Relaxed point defects in Dy2O3 (P-3m1)

Each is one defect in a periodic cell, named by the atoms that it adds and removes. Nearby atoms may have rearranged, and its site needn't be the most stable one. Unless it was free, the lattice is the bulk crystal's, which may come from another functional.

One interstitial N atom (Dy28NO42, charge -3), loosely relaxed in r2SCAN:
71
Lattice="1.8281 -9.4989 0 -7.3122 -6.3326 -5.8077 9.1403 -3.1663 -5.8077" pbc="T T T"
Dy 3.792 -16.849 -10.272
Dy 3.709 -10.658 -10.317
Dy 1.809 -13.712 -10.161
Dy 0.073 -10.608 -10.227
O 0.004 -14.833 -9.655
O 3.616 -14.739 -9.613
O 1.932 -11.63 -9.539
O 0.27 -8.487 -9.446
O 3.568 -6.972 -8.658
O 5.489 -13.614 -7.962
O 3.717 -10.312 -8.025
O -1.696 -7.478 -7.977
O -1.893 -13.822 -7.927
O 1.837 -13.781 -7.857
O 0.009 -10.737 -7.912
O 7.405 -10.635 -7.932
Dy 3.779 -14.798 -7.364
Dy -0.009 -14.871 -7.272
Dy -1.881 -11.68 -7.334
Dy 1.957 -11.628 -7.32
Dy 5.481 -11.533 -7.337
Dy -3.605 -8.446 -7.326
Dy 5.353 -5.291 -7.331
Dy -0.055 -8.683 -7.224
Dy 7.345 -8.608 -7.111
Dy 3.6 -8.376 -6.985
O 5.561 -7.421 -6.858
O 1.615 -7.419 -6.831
O 3.765 -12.496 -5.951
O -3.288 -6.629 -5.988
O 8.769 -3.426 -6.025
O -3.69 -12.345 -5.928
O 1.784 -9.947 -5.877
O -1.815 -9.621 -5.939
O -5.448 -9.49 -5.915
O -0.126 -12.797 -5.753
O 7.41 -12.691 -5.8
O 5.698 -9.871 -5.814
O 9.183 -9.615 -5.834
O 3.574 -5.898 -5.828
O 7.58 -6.247 -5.674
O -0.347 -6.108 -5.58
N -5.5 -5.431 -5.025
O 3.634 -8.4 -4.471
Dy 5.571 -7.359 -4.518
Dy 1.743 -7.232 -4.528
Dy -2.029 -13.679 -4.41
Dy 0.031 -10.661 -4.448
Dy 7.424 -10.665 -4.4
Dy -3.644 -10.582 -4.418
Dy 3.67 -10.637 -4.439
Dy -1.838 -7.339 -4.385
Dy 3.651 -4.193 -4.426
Dy -0.262 -4.292 -4.279
O 0.05 -8.498 -3.947
O -1.829 -11.608 -3.781
O -3.624 -8.458 -3.825
O 5.486 -5.314 -3.819
O 1.729 -5.18 -3.797
O 1.854 -11.697 -3.749
O 5.529 -11.596 -3.742
O -2.154 -5.244 -3.51
O -0.066 -10.657 -2.208
O 3.657 -4.237 -2.182
O 3.653 -10.512 -2.126
O 1.883 -7.412 -2.148
O -0.073 -4.309 -2.016
Dy 0.057 -8.573 -1.56
Dy 1.849 -5.264 -1.513
Dy -0.049 -2.138 -1.474
Dy 3.631 -8.487 -1.37

One interstitial N atom (Dy28NO42, charge -1), loosely relaxed in r2SCAN:
71
Lattice="1.8281 -9.4989 0 -7.3122 -6.3326 -5.8077 9.1403 -3.1663 -5.8077" pbc="T T T"
N 3.229 -18.709 -11.251
Dy 1.823 -13.694 -10.172
Dy 3.599 -16.838 -10.053
Dy -0.03 -10.497 -10.066
Dy 3.622 -10.49 -10.132
O 0.016 -14.754 -9.532
O 3.651 -14.692 -9.497
O 1.815 -11.606 -9.517
O 3.648 -8.384 -9.505
O -0.095 -8.369 -9.408
O -1.812 -13.708 -7.888
O 5.519 -13.708 -7.863
O 7.305 -10.553 -7.861
O 5.499 -7.368 -7.86
O 1.818 -13.704 -7.814
O -0.026 -10.532 -7.779
O 3.645 -10.519 -7.782
O -1.897 -7.354 -7.828
O 1.803 -7.354 -7.757
Dy -3.671 -8.481 -7.283
Dy 5.526 -5.256 -7.253
Dy -0.016 -14.757 -7.23
Dy 3.677 -14.716 -7.235
Dy -1.86 -11.62 -7.241
Dy 1.813 -11.594 -7.233
Dy 5.491 -11.609 -7.247
Dy -0.058 -8.403 -7.185
Dy 3.665 -8.392 -7.228
Dy 7.318 -8.445 -7.249
O -6.676 -6.745 -6.183
O -5.471 -9.586 -5.86
O -0.044 -12.68 -5.806
O 3.692 -12.691 -5.837
O 7.318 -12.686 -5.835
O -3.652 -12.61 -5.815
O -1.897 -9.486 -5.811
O 1.803 -9.497 -5.775
O 5.523 -9.475 -5.805
O 9.123 -9.442 -5.783
O 7.34 -6.382 -5.834
O -3.661 -6.294 -5.784
O -0.071 -6.328 -5.783
O 3.715 -6.314 -5.832
Dy -1.843 -13.707 -4.365
Dy 0.013 -10.564 -4.376
Dy 3.695 -10.585 -4.438
Dy -3.662 -10.536 -4.369
Dy -1.869 -7.381 -4.357
Dy 1.812 -7.432 -4.375
Dy 5.514 -7.378 -4.386
Dy -0.009 -4.291 -4.394
Dy 3.667 -4.255 -4.393
Dy 7.298 -10.514 -4.347
O 1.843 -11.663 -3.843
O 5.532 -11.653 -3.823
O -1.822 -11.591 -3.753
O -0.033 -8.453 -3.79
O 3.679 -8.449 -3.827
O 1.839 -5.319 -3.806
O -3.704 -8.425 -3.734
O -1.856 -5.278 -3.749
O 5.461 -5.301 -3.732
O 3.741 -10.619 -2.251
O 0.064 -10.573 -2.091
O 1.841 -7.432 -2.098
O 0.022 -4.31 -2.126
O 3.639 -4.241 -2.099
Dy 0.055 -2.197 -1.565
Dy 3.698 -8.479 -1.545
Dy -0.007 -8.462 -1.418
Dy 1.845 -5.321 -1.447

One interstitial N atom (Dy28NO42, charge +1, atomic moments summing to 1.7 μB), loosely relaxed in r2SCAN:
71
Lattice="1.8281 -9.4989 0 -7.3122 -6.3326 -5.8077 9.1403 -3.1663 -5.8077" pbc="T T T"
Dy 1.866 -13.621 -10.173
Dy 3.704 -16.738 -10.046
Dy -0.108 -10.588 -10.047
Dy 3.793 -10.576 -10.038
O 0.087 -14.766 -9.574
O 0.093 -8.447 -9.556
O 3.686 -14.678 -9.528
O 1.843 -11.492 -9.545
O 3.685 -8.421 -9.472
O -1.714 -13.682 -7.897
O 5.536 -13.707 -7.862
O 1.876 -13.647 -7.869
O 7.304 -10.532 -7.904
O -1.802 -7.38 -7.865
O 3.711 -10.553 -7.786
O -0.028 -10.536 -7.796
O 5.525 -7.372 -7.846
O 1.853 -7.327 -7.805
Dy 0.087 -14.75 -7.271
Dy -3.657 -8.43 -7.254
Dy 5.515 -5.267 -7.265
Dy 3.7 -14.707 -7.217
Dy -1.855 -11.592 -7.207
Dy 1.836 -11.563 -7.229
Dy 5.532 -11.621 -7.194
Dy 7.318 -8.459 -7.243
Dy 0.024 -8.408 -7.241
Dy 3.694 -8.408 -7.211
O 8.59 -3.51 -5.999
O -3.636 -12.676 -5.824
O 0.026 -12.673 -5.8
O 3.725 -12.699 -5.786
O 7.356 -12.655 -5.808
O -1.873 -9.481 -5.816
O 1.863 -9.493 -5.801
O 5.577 -9.494 -5.798
O 9.21 -9.528 -5.824
O -5.508 -9.444 -5.786
O -3.645 -6.331 -5.799
O -0.004 -6.286 -5.826
O 3.698 -6.318 -5.809
O 7.338 -6.313 -5.791
N -4.997 -15.543 -5.644
Dy -1.8 -13.725 -4.352
Dy 0.021 -10.58 -4.402
Dy 3.69 -10.564 -4.369
Dy -3.603 -10.524 -4.367
Dy 7.371 -10.548 -4.354
Dy -1.816 -7.366 -4.412
Dy 1.88 -7.424 -4.383
Dy 5.562 -7.385 -4.399
Dy 0.016 -4.277 -4.391
Dy 3.627 -4.227 -4.336
O 1.868 -11.655 -3.809
O -1.818 -11.619 -3.786
O 0.005 -8.433 -3.826
O 3.741 -8.441 -3.801
O -1.819 -5.28 -3.752
O 5.515 -11.598 -3.742
O -3.587 -8.454 -3.702
O 1.842 -5.34 -3.741
O 5.43 -5.293 -3.701
O 0.015 -10.575 -2.163
O 1.865 -7.493 -2.058
O 0.025 -4.298 -2.084
O 3.619 -10.528 -2.049
O 3.621 -4.213 -2.031
Dy -0.077 -8.423 -1.575
Dy 3.827 -8.386 -1.552
Dy 0.008 -2.235 -1.567
Dy 1.839 -5.359 -1.439

One interstitial N atom (Dy28NO42, charge -2, atomic moments summing to 0.9 μB), loosely relaxed in r2SCAN:
71
Lattice="1.8281 -9.4989 0 -7.3122 -6.3326 -5.8077 9.1403 -3.1663 -5.8077" pbc="T T T"
Dy 3.721 -16.839 -10.286
Dy 3.733 -10.761 -10.299
Dy 1.815 -13.716 -10.176
Dy 0.068 -10.58 -10.211
O 3.636 -14.747 -9.588
O 1.922 -11.635 -9.55
O 0.23 -8.453 -9.435
O 3.591 -7.156 -8.783
O 3.739 -10.347 -8.046
O -1.882 -13.803 -7.937
O 1.831 -13.772 -7.877
O 5.546 -13.675 -7.946
O 0.026 -10.7 -7.917
O 7.396 -10.612 -7.941
O -1.73 -7.456 -7.937
Dy -0.004 -14.839 -7.268
Dy 3.766 -14.747 -7.318
Dy -1.853 -11.663 -7.329
Dy 1.952 -11.622 -7.325
Dy 5.501 -11.568 -7.329
Dy -3.608 -8.444 -7.311
Dy 5.441 -5.287 -7.268
Dy -0.057 -8.65 -7.207
Dy 7.316 -8.595 -7.112
Dy 3.595 -8.396 -7.01
O 1.63 -7.389 -6.862
O 5.536 -7.427 -6.819
O 10.675 -12.807 -5.992
O 3.776 -12.54 -5.979
O -3.631 -12.401 -5.906
O 1.81 -9.927 -5.882
O -1.791 -9.641 -5.904
O -5.484 -9.498 -5.906
O -3.339 -6.543 -5.921
O -0.125 -12.797 -5.789
O 7.423 -12.678 -5.808
O 5.666 -9.897 -5.815
O 9.193 -9.599 -5.839
O 3.575 -5.924 -5.794
O 7.562 -6.173 -5.705
O -0.345 -6.098 -5.582
N -5.655 -5.546 -5.155
Dy -2.071 -13.727 -4.493
Dy 3.677 -10.644 -4.454
Dy 5.545 -7.337 -4.506
Dy 1.753 -7.211 -4.541
Dy 7.393 -10.655 -4.386
Dy -3.582 -10.648 -4.38
Dy 0.04 -10.644 -4.435
Dy -1.838 -7.328 -4.381
Dy 3.645 -4.201 -4.401
O 3.628 -8.411 -4.349
Dy -0.289 -4.287 -4.273
O 0.053 -8.478 -3.949
O 7.309 -8.486 -3.88
O 1.853 -11.696 -3.755
O -3.591 -8.519 -3.831
O 5.495 -5.287 -3.808
O 1.717 -5.158 -3.786
O -1.766 -11.719 -3.738
O 5.526 -11.608 -3.725
O -2.193 -5.221 -3.513
O -0.026 -10.601 -2.182
O 1.869 -7.37 -2.166
O 3.661 -10.535 -2.138
O 3.657 -4.229 -2.142
O -0.092 -4.295 -2.007
Dy 0.052 -8.517 -1.566
Dy 3.618 -8.48 -1.542
Dy 1.836 -5.242 -1.51
Dy -0.037 -2.134 -1.479

One interstitial N atom (Dy54NO81, charge +3), relaxed in r2SCAN:
136
Lattice="10.9683 0 -5.8077 -5.4842 9.4989 -5.8077 5.4842 9.4989 5.8077" pbc="T T T"
O 3.7 10.532 -9.556
O 5.774 7.624 -9.499
N 6.028 8.617 -8.706
O 3.754 8.309 -7.873
O 7.006 8.334 -7.904
O 5.539 11.601 -7.893
Dy 7.254 4.262 -7.268
Dy 1.826 7.395 -7.271
Dy 3.729 10.491 -7.275
Dy 0.038 10.567 -7.304
Dy 5.519 13.711 -7.267
Dy 9.201 13.709 -7.275
Dy 9.161 7.353 -7.229
Dy 7.364 10.65 -7.194
Dy 5.274 7.226 -6.641
O 8.969 9.404 -5.923
O -1.644 9.52 -5.85
O 7.35 12.592 -5.854
O 9.142 3.168 -5.821
O 5.456 3.269 -5.828
O 3.533 6.243 -5.778
O -0.044 6.409 -5.834
O 7.314 6.358 -5.829
O 10.876 6.353 -5.847
O 1.885 9.428 -5.804
O 5.465 9.505 -5.791
O 0.015 12.605 -5.806
O 3.695 12.642 -5.818
O 10.958 12.776 -5.766
O 9.34 15.949 -5.711
Dy -3.395 8.541 -5.001
Dy 11.047 2.049 -4.358
Dy 7.385 2.108 -4.369
Dy 10.976 8.427 -4.36
Dy -1.755 11.6 -4.371
Dy 1.829 11.617 -4.37
Dy 10.965 14.742 -4.395
Dy 3.675 14.761 -4.405
Dy 7.294 14.803 -4.357
Dy 9.081 17.976 -4.445
Dy 1.817 5.254 -4.325
Dy 9.181 5.259 -4.345
Dy 0.007 8.421 -4.35
Dy 7.327 8.449 -4.324
Dy 3.563 8.494 -4.253
Dy 5.464 11.598 -4.344
Dy 9.107 11.648 -4.349
Dy 5.49 5.15 -4.241
O 5.431 7.339 -3.924
O 5.519 1.093 -3.834
O 11.019 4.2 -3.772
O -0.044 4.26 -3.769
O 12.786 7.368 -3.781
O -3.544 10.404 -3.768
O 10.921 10.551 -3.81
O -1.796 13.706 -3.77
O 1.845 13.719 -3.79
O 5.505 13.709 -3.781
O 9.126 13.741 -3.763
O 3.674 16.895 -3.809
O 7.328 16.904 -3.784
O 3.63 4.203 -3.7
O 7.357 4.2 -3.724
O 1.805 7.353 -3.694
O 9.148 7.382 -3.74
O -1.939 7.491 -3.736
O 0.045 10.521 -3.73
O 3.638 10.576 -3.701
O 7.308 10.556 -3.742
O 12.769 13.732 -3.731
O 5.539 17.974 -2.152
O 3.69 2.1 -2.1
O 7.38 2.077 -2.057
O -1.864 5.293 -2.079
O 7.281 8.421 -2.071
O 10.978 8.465 -2.057
O -1.785 11.616 -2.06
O 9.125 11.628 -2.061
O 12.756 11.623 -2.058
O 0.02 14.792 -2.097
O 3.673 14.762 -2.107
O 7.281 14.796 -2.084
O 10.911 14.932 -2.086
O 1.812 5.241 -1.992
O 5.508 5.248 -2.015
O 9.179 5.266 -2.045
O 12.859 5.283 -2.023
O -0.013 8.41 -2.04
O 3.655 8.438 -2.025
O 1.81 11.627 -2.033
O 5.473 11.611 -2.034
O 1.904 17.974 -1.885
Dy 1.81 1.169 -1.565
Dy 3.787 16.853 -1.589
Dy -0.058 4.233 -1.452
Dy 9.137 7.381 -1.454
Dy 12.785 7.405 -1.486
Dy 0.029 10.514 -1.464
Dy 10.932 10.573 -1.48
Dy 14.606 10.58 -1.49
Dy 1.843 13.731 -1.475
Dy 5.488 13.711 -1.452
Dy 9.103 13.735 -1.46
Dy -0.011 16.895 -1.5
Dy 3.655 4.196 -1.418
Dy 7.367 4.184 -1.431
Dy 1.82 7.361 -1.414
Dy 5.477 7.37 -1.438
Dy 7.294 10.546 -1.45
Dy 3.641 10.567 -1.416
O 1.869 3.072 0
O 3.681 6.331 0.013
O 11.009 6.339 -0.019
O 7.32 6.352 -0.012
O 1.798 9.493 -0.01
O 5.49 9.482 -0.007
O 9.125 9.51 -0.029
O 12.884 9.467 0.016
O 3.63 12.699 -0.003
O 7.308 12.703 -0.009
O 1.795 15.834 0.016
Dy 5.513 5.297 1.429
Dy 3.665 8.452 1.431
Dy 7.328 8.459 1.416
Dy 10.991 8.471 1.383
Dy 1.804 11.628 1.438
Dy 5.449 11.646 1.411
Dy 9.145 11.614 1.413
Dy 1.875 5.255 1.457
Dy 3.609 14.821 1.45
O 3.63 10.57 2.018
O 7.295 10.568 2.015
O 5.524 7.422 2.052
O 3.648 8.455 3.717
O 5.451 11.644 3.695
O 5.503 9.519 5.776

One interstitial N atom (Dy54NO81, atomic moments summing to 0.8 μB), relaxed in r2SCAN:
136
Lattice="10.9683 0 -5.8077 -5.4842 9.4989 -5.8077 5.4842 9.4989 5.8077" pbc="T T T"
O 5.487 7.444 -9.554
O 3.702 10.53 -9.56
O 7.353 10.581 -9.463
O 3.618 8.422 -7.818
O 7.342 8.432 -7.81
O 5.492 11.64 -7.806
Dy 7.299 4.234 -7.259
Dy 0.031 10.551 -7.252
Dy 1.784 7.365 -7.227
Dy 5.483 7.401 -7.244
Dy 9.174 7.36 -7.236
Dy 3.67 10.547 -7.243
Dy 7.334 10.562 -7.215
Dy 9.133 13.722 -7.246
Dy 5.48 13.761 -7.234
O 5.484 3.171 -5.812
O 9.147 3.157 -5.809
O 3.658 6.323 -5.801
O 7.311 6.315 -5.802
O -1.781 9.512 -5.794
O 1.82 9.506 -5.793
O 5.479 9.495 -5.805
O 9.151 9.504 -5.797
O 0.021 12.666 -5.803
O 3.646 12.668 -5.8
O 7.323 12.682 -5.79
O 9.108 15.802 -5.797
N -5.011 9.79 -5.619
Dy 7.343 2.094 -4.368
Dy 1.83 5.265 -4.36
Dy 5.491 5.276 -4.36
Dy 9.126 5.283 -4.366
Dy 3.659 8.435 -4.361
Dy 7.31 8.45 -4.365
Dy 10.951 8.449 -4.377
Dy 0.02 8.453 -4.358
Dy 1.839 11.613 -4.354
Dy 5.479 11.613 -4.361
Dy 9.147 11.625 -4.356
Dy 3.65 14.785 -4.36
Dy 7.309 14.754 -4.359
Dy 10.971 14.814 -4.363
Dy 10.997 2.192 -4.269
Dy -3.572 8.435 -4.275
Dy -1.81 11.61 -4.338
Dy 9.04 17.886 -4.279
O 5.506 1.054 -3.759
O 0.004 4.197 -3.755
O 3.662 4.231 -3.757
O 7.313 4.203 -3.756
O 1.835 7.381 -3.758
O 5.488 7.388 -3.755
O 9.126 7.387 -3.764
O 12.766 7.379 -3.803
O 3.661 10.546 -3.753
O 7.313 10.563 -3.761
O 10.962 10.555 -3.761
O -1.83 13.716 -3.755
O 1.838 13.721 -3.75
O 5.473 13.719 -3.755
O 12.792 13.742 -3.76
O 3.628 16.897 -3.75
O 10.967 4.288 -3.728
O -1.77 7.357 -3.729
O 0.014 10.56 -3.734
O 9.153 13.733 -3.745
O 7.238 16.849 -3.719
O 3.715 2.139 -2.073
O 7.342 2.099 -2.064
O -1.824 5.251 -2.054
O 1.819 5.266 -2.066
O 5.495 5.279 -2.057
O 9.125 5.281 -2.059
O 12.802 5.286 -2.058
O 0.011 8.45 -2.05
O 3.657 8.438 -2.051
O 10.955 8.44 -2.079
O 7.309 8.454 -2.06
O 5.484 11.611 -2.058
O 9.139 11.616 -2.056
O 12.759 11.629 -2.078
O -0.002 14.735 -2.078
O 3.655 14.794 -2.055
O 10.969 14.803 -2.06
O -1.805 11.62 -2.02
O 1.842 11.616 -2.05
O 7.31 14.76 -2.049
O 5.46 17.945 -2.046
Dy 1.912 1.1 -1.493
Dy -0.001 4.185 -1.45
Dy 3.661 4.242 -1.45
Dy 7.317 4.213 -1.452
Dy 1.824 7.375 -1.457
Dy 5.491 7.386 -1.452
Dy 9.13 7.388 -1.457
Dy 12.782 7.392 -1.478
Dy 10.955 10.545 -1.455
Dy 3.659 10.553 -1.45
Dy 7.313 10.565 -1.452
Dy 14.562 10.561 -1.535
Dy 5.477 13.721 -1.452
Dy -0.024 16.825 -1.541
Dy 0.016 10.557 -1.437
Dy 1.839 13.721 -1.446
Dy 9.145 13.731 -1.45
Dy 3.624 16.903 -1.446
O 15.81 9.114 -0.211
O 1.849 3.198 -0.008
O -0.019 6.323 -0.025
O 3.649 6.316 -0.022
O 7.319 6.329 -0.012
O 10.947 6.33 -0.009
O 1.819 9.503 -0.018
O 5.493 9.506 -0.008
O 9.149 9.496 -0.014
O 12.747 9.477 -0.01
O 0.016 12.681 0.013
O 3.658 12.684 -0.011
O 7.317 12.669 -0.007
O 1.82 15.849 -0.007
O 5.49 15.824 -0.002
Dy 5.489 5.246 1.423
Dy 1.835 5.28 1.432
Dy 3.633 8.438 1.395
Dy 10.937 8.446 1.444
Dy 7.299 8.456 1.429
Dy 1.803 11.634 1.424
Dy 5.495 11.595 1.43
Dy 9.177 11.627 1.426
Dy 3.674 14.76 1.446
O 5.478 7.363 1.999
O 3.633 10.568 2.003
O 7.352 10.573 2.025
O 3.603 8.413 3.62
O 7.269 8.465 3.73
O 5.484 11.559 3.726

One interstitial N atom (Dy54NO81, charge +2, atomic moments summing to 0.8 μB), relaxed in r2SCAN:
136
Lattice="10.9683 0 -5.8077 -5.4842 9.4989 -5.8077 5.4842 9.4989 5.8077" pbc="T T T"
O 3.687 10.536 -9.571
O 5.68 7.53 -9.449
N 5.996 8.65 -8.709
O 7.11 8.37 -7.95
O 3.622 8.34 -7.867
O 5.522 11.603 -7.87
Dy 7.279 4.247 -7.255
Dy 1.78 7.376 -7.26
Dy 3.708 10.489 -7.28
Dy 0.033 10.557 -7.284
Dy 5.508 13.72 -7.261
Dy 9.198 13.738 -7.257
Dy 9.157 7.37 -7.244
Dy 7.369 10.641 -7.241
Dy 5.296 7.262 -6.839
O 8.99 9.434 -5.914
O 5.466 3.215 -5.818
O 9.136 3.17 -5.819
O 3.603 6.282 -5.78
O 10.918 6.349 -5.826
O -0.024 6.373 -5.821
O 7.276 6.359 -5.82
O -5.411 9.514 -5.822
O -1.73 9.493 -5.837
O 1.837 9.462 -5.787
O 5.439 9.46 -5.794
O 0.023 12.638 -5.803
O 7.339 12.615 -5.84
O 3.682 12.657 -5.805
O 10.983 12.756 -5.765
O 9.309 15.924 -5.711
Dy -3.441 8.552 -4.783
Dy 7.356 2.107 -4.363
Dy 10.974 8.426 -4.361
Dy -1.743 11.649 -4.368
Dy 1.837 11.617 -4.369
Dy 5.466 11.599 -4.354
Dy 9.113 11.633 -4.354
Dy 3.665 14.768 -4.39
Dy 7.294 14.778 -4.362
Dy 10.976 14.756 -4.365
Dy 9.075 17.951 -4.387
Dy 11.042 2.058 -4.345
Dy 5.491 5.202 -4.273
Dy 1.821 5.264 -4.335
Dy 9.172 5.257 -4.346
Dy 0.023 8.441 -4.348
Dy 7.313 8.441 -4.333
Dy 3.6 8.477 -4.279
O 5.509 1.078 -3.791
O -0.026 4.247 -3.757
O 11.008 4.203 -3.759
O 5.449 7.359 -3.813
O 9.141 7.381 -3.752
O 12.79 7.382 -3.762
O -3.513 10.545 -3.761
O 10.932 10.549 -3.804
O 7.304 10.552 -3.754
O 1.84 13.72 -3.768
O 5.494 13.708 -3.771
O 9.137 13.731 -3.767
O 3.661 16.889 -3.792
O 7.293 16.881 -3.792
O 3.641 4.213 -3.72
O 7.341 4.207 -3.736
O 1.817 7.367 -3.714
O -1.867 7.452 -3.728
O 0.034 10.54 -3.728
O 3.645 10.567 -3.715
O -1.794 13.739 -3.748
O 12.789 13.738 -3.736
O 3.689 2.11 -2.073
O 7.365 2.083 -2.055
O -1.849 5.294 -2.056
O 9.163 5.267 -2.054
O 7.295 8.432 -2.057
O 10.97 8.458 -2.06
O 9.128 11.616 -2.068
O 12.769 11.62 -2.058
O 0.03 14.806 -2.071
O 3.67 14.768 -2.086
O 7.295 14.778 -2.077
O 10.922 14.84 -2.07
O 5.498 17.961 -2.118
O 1.818 5.261 -2.027
O 5.502 5.255 -2.027
O 12.845 5.292 -2.013
O -0.004 8.429 -2.031
O 3.652 8.445 -2.028
O -1.77 11.645 -2.033
O 1.826 11.624 -2.037
O 5.48 11.61 -2.046
Dy 1.826 1.134 -1.53
Dy 9.134 7.378 -1.452
Dy 12.785 7.413 -1.465
Dy 10.944 10.569 -1.467
Dy 14.615 10.581 -1.469
Dy 1.845 13.73 -1.463
Dy 9.108 13.713 -1.451
Dy 0.004 16.912 -1.479
Dy 3.719 16.866 -1.544
Dy -0.027 4.23 -1.442
Dy 3.652 4.213 -1.428
Dy 7.347 4.191 -1.434
Dy 1.826 7.37 -1.421
Dy 5.478 7.374 -1.444
Dy 0.034 10.537 -1.449
Dy 7.3 10.548 -1.446
Dy 3.656 10.563 -1.421
Dy 5.484 13.71 -1.449
O 1.86 3.147 -0.01
O 3.663 6.335 0.005
O 7.317 6.341 -0.006
O 10.977 6.33 -0.021
O 1.815 9.503 0.002
O 5.487 9.5 -0.001
O 9.143 9.511 -0.015
O 12.844 9.475 0.015
O 3.646 12.687 -0.002
O 7.312 12.69 -0.009
O 1.831 15.879 0.012
Dy 5.516 5.305 1.434
Dy 3.661 8.458 1.441
Dy 7.322 8.465 1.432
Dy 10.968 8.464 1.404
Dy 1.813 11.624 1.446
Dy 5.465 11.637 1.426
Dy 9.155 11.617 1.43
Dy 1.863 5.266 1.459
Dy 3.639 14.812 1.452
O 5.505 7.419 2.049
O 3.642 10.571 2.041
O 7.308 10.579 2.029
O 3.653 8.46 3.745
O 5.469 11.633 3.722
O 7.359 8.477 3.805
